Relaxed structures: InAs/Al0.6875Ga0.3125Sb on In0.75Al0.25As(001)

Each layer is strained to the substrate's lattice, and an alloy is one quasirandom cell.

A superlattice of the two layers (Al18As24Ga6In24Sb24), relaxed in r2SCAN:
96
Lattice="8.4584 0 0 0 8.4584 0 0 0 37.526" pbc="T T T"
In 0 0 0.775
In 4.229 0 0.776
In 0 4.229 0.77
In 4.229 4.229 0.777
As 2.114 0 2.327
As 6.344 0 2.326
As 2.113 4.229 2.326
As 6.345 4.229 2.325
In 2.114 2.115 3.88
In 6.344 2.115 3.88
In 2.114 6.344 3.88
In 6.344 6.344 3.88
As 0 2.115 5.431
As 4.229 2.115 5.43
As 0 6.344 5.431
As 4.229 6.344 5.431
In 0 0 6.983
In 4.229 0 6.982
In 0 4.229 6.983
In 4.229 4.229 6.982
As 2.115 0 8.534
As 6.344 0 8.534
As 2.115 4.229 8.534
As 6.344 4.229 8.534
In 2.115 2.115 10.085
In 6.344 2.115 10.085
In 2.115 6.344 10.085
In 6.344 6.344 10.085
As 0 2.115 11.637
As 4.229 2.115 11.637
As 0 6.344 11.637
As 4.229 6.344 11.637
In 0 0 13.188
In 4.229 0 13.188
In 0 4.229 13.189
In 4.229 4.229 13.189
As 2.114 0 14.739
As 6.344 0 14.739
As 2.115 4.229 14.741
As 6.343 4.229 14.741
In 2.116 2.113 16.291
In 6.343 2.113 16.291
In 2.116 6.346 16.29
In 6.343 6.346 16.29
As 0 2.114 17.862
As 4.229 2.111 17.862
As 0 6.344 17.862
As 4.229 6.347 17.862
Al 0 0 19.183
Al 0 4.23 19.183
Al 4.229 4.229 19.186
Ga 4.23 8.457 19.204
Sb 2.115 0.001 20.767
Sb 6.344 0.001 20.767
Sb 2.114 4.229 20.763
Sb 6.344 4.228 20.763
Al 2.12 2.118 22.345
Al 6.339 2.118 22.346
Al 2.119 6.34 22.344
Al 6.339 6.341 22.341
Sb 0 2.113 23.923
Sb 4.229 2.121 23.937
Sb 4.232 6.338 23.931
Sb 8.456 6.346 23.918
Ga 4.233 4.233 25.508
Al 8.457 4.233 25.501
Al 4.231 8.456 25.508
Al 8.456 8.455 25.505
Sb 6.344 0 27.089
Sb 2.123 4.235 27.073
Sb 6.337 4.23 27.083
Sb 2.114 8.452 27.079
Al 2.119 2.113 28.646
Ga 6.337 2.115 28.649
Ga 2.12 6.343 28.644
Ga 6.338 6.344 28.647
Sb 4.234 2.109 30.224
Sb 8.452 2.118 30.209
Sb 0 6.341 30.199
Sb 4.229 6.348 30.214
Al 4.233 4.23 31.793
Al 8.455 4.232 31.786
Ga 4.232 8.455 31.786
Al 8.455 8.457 31.78
Sb 2.12 0 33.356
Sb 2.114 4.229 33.367
Sb 6.345 4.232 33.373
Sb 6.338 8.456 33.361
Al 2.118 2.112 34.946
Al 6.341 2.112 34.948
Al 2.118 6.347 34.947
Al 6.341 6.347 34.951
Sb 0.001 2.111 36.508
Sb 4.229 2.113 36.514
Sb 0.001 6.347 36.509
Sb 4.228 6.345 36.515
